Relaxed structures: I4/mmm CaO2(001) on P63/mmc BN(0001)

6 cells of CaO2(001) on 12 of BN(0001), with [120] along [11-20]; the film is strained by +4.1% and −2.8% in the plane and −0.1% along its normal. The learned potential PET-MAD placed the film on the substrate, for up to three pairs of terminations. DFT then relaxed up to 6 Å on each side of the interface, with the rest of the substrate held and the rest of the film rigid, and the same atoms of each slab alone.

The interface (72 B, 36 Ca, 72 N and 72 O atoms), relaxed in r2SCAN+rVV10:
252
Lattice="-7.5069 0 0 2.5023 -8.6682 0 0 0 50.4" pbc="T T F"
N -3.737 -7.946 6.511
N -1.235 -7.946 6.511
N 1.268 -7.946 6.511
B -4.988 -7.223 6.511
B -2.486 -7.223 6.511
B 0.017 -7.223 6.511
N -4.988 -5.779 6.511
N -2.486 -5.779 6.511
N 0.016 -5.779 6.511
B -3.737 -5.056 6.511
B -1.235 -5.056 6.511
B 1.268 -5.056 6.511
N -6.239 -3.611 6.511
N -3.737 -3.611 6.511
N -1.235 -3.611 6.511
B -4.988 -2.889 6.511
B -2.486 -2.889 6.511
B 0.017 -2.889 6.511
N -4.988 -1.444 6.511
N -2.486 -1.444 6.511
N 0.017 -1.444 6.511
B -6.239 -0.722 6.511
B -3.737 -0.722 6.511
B -1.235 -0.722 6.511
B -3.763 -7.955 9.834
B -1.261 -7.955 9.834
B 1.242 -7.955 9.834
N -5.014 -7.233 9.834
N -2.512 -7.233 9.834
N -0.01 -7.233 9.834
B -5.014 -5.788 9.834
B -2.512 -5.788 9.834
B -0.01 -5.788 9.834
N -3.763 -5.066 9.834
N -1.261 -5.066 9.834
N 1.241 -5.066 9.834
B -6.265 -3.621 9.834
B -3.763 -3.621 9.834
B -1.261 -3.621 9.834
N -5.014 -2.898 9.834
N -2.512 -2.898 9.834
N -0.01 -2.898 9.834
B -5.014 -1.454 9.834
B -2.512 -1.454 9.834
B -0.01 -1.454 9.834
N -6.266 -0.732 9.834
N -3.763 -0.732 9.834
N -1.261 -0.732 9.834
N -3.753 -7.946 13.203
N -1.251 -7.946 13.203
N 1.251 -7.946 13.203
B -5.005 -7.223 13.203
B -2.502 -7.223 13.203
B 0 -7.223 13.203
N -5.005 -5.779 13.203
N -2.502 -5.779 13.203
N 0 -5.779 13.203
B -3.753 -5.056 13.203
B -1.251 -5.056 13.203
B 1.251 -5.056 13.203
N -6.256 -3.612 13.203
N -3.753 -3.612 13.203
N -1.251 -3.612 13.203
B -5.005 -2.889 13.203
B -2.502 -2.889 13.203
B 0 -2.889 13.203
N -5.005 -1.445 13.203
N -2.502 -1.445 13.203
N 0 -1.445 13.203
B -6.256 -0.722 13.203
B -3.753 -0.722 13.203
B -1.251 -0.722 13.203
B -3.753 -7.946 16.438
B -1.251 -7.946 16.438
B 1.251 -7.946 16.438
N -5.005 -7.223 16.438
N -2.502 -7.223 16.438
N 0 -7.223 16.438
B -5.005 -5.779 16.438
B -2.502 -5.779 16.438
B 0 -5.779 16.438
N -3.753 -5.056 16.438
N -1.251 -5.056 16.438
N 1.251 -5.056 16.438
B -6.256 -3.612 16.438
B -3.753 -3.612 16.438
B -1.251 -3.612 16.438
N -5.005 -2.889 16.438
N -2.502 -2.889 16.438
N 0 -2.889 16.438
B -5.005 -1.445 16.438
B -2.502 -1.445 16.438
B 0 -1.445 16.438
N -6.256 -0.722 16.438
N -3.753 -0.722 16.438
N -1.251 -0.722 16.438
N -3.745 -7.931 19.757
N -1.243 -7.93 19.755
N 1.259 -7.931 19.756
B -4.996 -7.209 19.757
B -2.494 -7.208 19.756
B 0.009 -7.208 19.756
N -4.996 -5.764 19.756
N -2.493 -5.763 19.756
N 0.009 -5.763 19.754
B -3.744 -5.042 19.756
B -1.242 -5.041 19.756
B 1.261 -5.041 19.755
N -6.246 -3.596 19.753
N -3.744 -3.597 19.756
N -1.243 -3.596 19.756
B -4.995 -2.874 19.756
B -2.494 -2.874 19.756
B 0.009 -2.875 19.756
N -4.996 -1.429 19.755
N -2.494 -1.429 19.756
N 0.009 -1.43 19.756
B -6.247 -0.707 19.756
B -3.745 -0.706 19.756
B -1.243 -0.707 19.757
N 1.28 -5.04 23.048
B -6.226 -3.596 23.044
N -4.976 -2.874 23.028
N -3.726 -0.707 23.04
B -3.725 -7.93 23.12
B -1.223 -7.932 23.067
B 1.278 -7.929 23.073
N -4.977 -7.21 23.085
N -2.473 -7.207 23.106
N 0.026 -7.206 23.059
B -4.978 -5.766 23.078
B -2.473 -5.762 23.102
B 0.028 -5.761 23.057
N -3.727 -5.043 23.11
N -1.222 -5.039 23.064
B -3.728 -3.597 23.09
B -1.223 -3.596 23.091
N -2.475 -2.872 23.122
N 0.029 -2.876 23.073
B -4.974 -1.431 23.053
B -2.475 -1.426 23.085
B 0.026 -1.431 23.106
N -6.226 -0.71 23.117
N -1.223 -0.705 23.093
O 1.037 -6.283 25.918
O -4.82 -3.374 25.901
O -3.153 -0.499 25.906
O -3.358 -7.53 25.978
O -1.71 -4.661 25.966
O -0.042 -1.758 25.991
Ca -1.233 -6.864 26.661
Ca 0.423 -3.976 26.664
Ca -5.412 -1.083 26.654
Ca 1.504 -8.448 26.798
Ca -4.323 -5.552 26.78
Ca -2.661 -2.668 26.771
O -3.84 -7.76 27.384
O 0.934 -6.145 27.411
O -2.154 -4.866 27.388
O -4.906 -3.267 27.399
O -0.506 -1.988 27.401
O -3.237 -0.374 27.403
O 1.839 -8.305 29.213
O -1.127 -6.935 29.194
O -3.998 -5.415 29.213
O 0.544 -4.044 29.195
O -2.335 -2.526 29.212
O -5.299 -1.154 29.193
Ca -3.55 -7.649 29.864
Ca -1.882 -4.759 29.867
Ca -0.217 -1.872 29.87
Ca 0.973 -6.248 29.968
Ca -4.864 -3.358 29.966
Ca -3.2 -0.471 29.97
O 1.444 -8.445 30.643
O -1.475 -7 30.643
O -4.395 -5.556 30.643
O 0.193 -4.111 30.643
O -2.726 -2.666 30.643
O -5.646 -1.222 30.643
O -3.769 -7.723 32.452
O 0.819 -6.278 32.452
O -2.101 -4.833 32.452
O -5.02 -3.388 32.452
O -0.433 -1.944 32.452
O -3.352 -0.499 32.452
Ca 1.444 -8.445 33.204
Ca -1.475 -7 33.204
Ca -4.394 -5.555 33.204
Ca 0.193 -4.111 33.204
Ca -2.726 -2.666 33.204
Ca -5.645 -1.221 33.204
O -3.769 -7.723 33.955
O 0.818 -6.278 33.955
O -2.101 -4.833 33.955
O -5.02 -3.389 33.955
O -0.433 -1.944 33.955
O -3.352 -0.499 33.955
O 1.444 -8.445 35.764
O -1.475 -7 35.764
O -4.394 -5.556 35.764
O 0.193 -4.111 35.764
O -2.726 -2.666 35.764
O -5.646 -1.221 35.764
Ca -3.769 -7.722 36.516
Ca 0.819 -6.278 36.516
Ca -2.1 -4.833 36.516
Ca -5.02 -3.388 36.516
Ca -0.432 -1.944 36.516
Ca -3.352 -0.499 36.516
O 1.444 -8.445 37.267
O -1.475 -7 37.267
O -4.395 -5.556 37.267
O 0.193 -4.111 37.267
O -2.726 -2.666 37.267
O -5.646 -1.222 37.267
O -3.769 -7.723 39.075
O 0.819 -6.278 39.075
O -2.101 -4.833 39.075
O -5.02 -3.388 39.075
O -0.433 -1.944 39.075
O -3.352 -0.499 39.075
Ca 1.276 -8.495 39.78
Ca -1.644 -7.05 39.78
Ca -4.563 -5.605 39.78
Ca 0.025 -4.16 39.78
Ca -2.895 -2.716 39.78
Ca -5.814 -1.271 39.78
O -4.131 -7.833 40.523
O 0.456 -6.388 40.523
O -2.463 -4.943 40.523
O -5.382 -3.498 40.523
O -0.795 -2.054 40.523
O -3.714 -0.609 40.523
O 1.403 -8.463 42.341
O -1.517 -7.018 42.341
O -4.436 -5.574 42.341
O 0.152 -4.129 42.341
O -2.768 -2.684 42.341
O -5.687 -1.24 42.341
Ca -3.91 -7.77 43.018
Ca 0.677 -6.325 43.018
Ca -2.242 -4.88 43.018
Ca -5.162 -3.436 43.018
Ca -0.574 -1.991 43.018
Ca -3.493 -0.546 43.018
O 1.172 -8.533 43.829
O -1.748 -7.088 43.829
O -4.667 -5.643 43.829
O -0.079 -4.199 43.829
O -2.999 -2.754 43.829
O -5.918 -1.309 43.829

The strained slab of I4/mmm CaO2(001) alone (36 Ca and 72 O atoms), relaxed in r2SCAN+rVV10:
108
Lattice="-7.5069 0 0 2.5023 -8.6682 0 0 0 32" pbc="T T F"
O -3.969 -7.716 7.051
O 0.431 -6.469 7.126
O -2.301 -4.827 7.051
O -5.408 -3.579 7.126
O -0.632 -1.937 7.052
O -3.739 -0.69 7.125
Ca -1.702 -7.143 7.798
Ca -0.033 -4.253 7.799
Ca -5.872 -1.364 7.8
Ca 1.397 -8.442 7.935
Ca -4.441 -5.553 7.935
Ca -2.773 -2.664 7.935
O -3.862 -7.857 8.545
O 0.901 -6.237 8.534
O -2.194 -4.968 8.545
O -4.938 -3.348 8.534
O -0.526 -2.078 8.546
O -3.271 -0.458 8.534
O -1.794 -7.059 10.343
O -0.126 -4.17 10.343
O -5.965 -1.28 10.344
O 1.074 -8.585 10.363
O -4.765 -5.696 10.363
O -3.097 -2.806 10.363
Ca 0.619 -6.35 11.005
Ca -5.219 -3.461 11.006
Ca -3.551 -0.572 11.006
Ca -3.899 -7.748 11.117
Ca -2.231 -4.859 11.117
Ca -0.563 -1.97 11.117
O 1.462 -8.443 11.794
O -1.457 -6.999 11.794
O -4.376 -5.554 11.794
O 0.211 -4.109 11.794
O -2.708 -2.665 11.794
O -5.628 -1.22 11.794
O -3.751 -7.721 13.602
O 0.837 -6.276 13.602
O -2.083 -4.831 13.602
O -5.002 -3.387 13.602
O -0.414 -1.942 13.602
O -3.334 -0.497 13.602
Ca 1.463 -8.443 14.354
Ca -1.457 -6.998 14.354
Ca -4.376 -5.553 14.354
Ca 0.211 -4.109 14.354
Ca -2.708 -2.664 14.354
Ca -5.627 -1.219 14.354
O -3.751 -7.721 15.106
O 0.837 -6.276 15.106
O -2.083 -4.832 15.106
O -5.002 -3.387 15.106
O -0.415 -1.942 15.106
O -3.334 -0.497 15.106
O 1.462 -8.443 16.915
O -1.457 -6.998 16.915
O -4.376 -5.554 16.915
O 0.211 -4.109 16.915
O -2.708 -2.664 16.915
O -5.628 -1.22 16.915
Ca -3.751 -7.721 17.666
Ca 0.837 -6.276 17.666
Ca -2.082 -4.831 17.666
Ca -5.002 -3.386 17.666
Ca -0.414 -1.942 17.666
Ca -3.333 -0.497 17.666
O 1.462 -8.443 18.418
O -1.457 -6.999 18.418
O -4.376 -5.554 18.418
O 0.211 -4.109 18.418
O -2.708 -2.665 18.418
O -5.628 -1.22 18.418
O -3.751 -7.721 20.226
O 0.837 -6.276 20.226
O -2.083 -4.831 20.226
O -5.002 -3.387 20.226
O -0.414 -1.942 20.226
O -3.334 -0.497 20.226
Ca 1.294 -8.493 20.93
Ca -1.625 -7.048 20.93
Ca -4.545 -5.603 20.93
Ca 0.043 -4.159 20.93
Ca -2.876 -2.714 20.93
Ca -5.796 -1.269 20.93
O -4.113 -7.831 21.674
O 0.474 -6.386 21.674
O -2.445 -4.941 21.674
O -5.364 -3.497 21.674
O -0.777 -2.052 21.674
O -3.696 -0.607 21.674
O 1.421 -8.461 23.492
O -1.498 -7.017 23.492
O -4.418 -5.572 23.492
O 0.17 -4.127 23.492
O -2.749 -2.683 23.492
O -5.669 -1.238 23.492
Ca -3.892 -7.768 24.169
Ca 0.695 -6.323 24.169
Ca -2.224 -4.878 24.169
Ca -5.143 -3.434 24.169
Ca -0.556 -1.989 24.169
Ca -3.475 -0.544 24.169
O 1.19 -8.531 24.98
O -1.729 -7.086 24.98
O -4.649 -5.641 24.98
O -0.061 -4.197 24.98
O -2.98 -2.752 24.98
O -5.9 -1.307 24.98
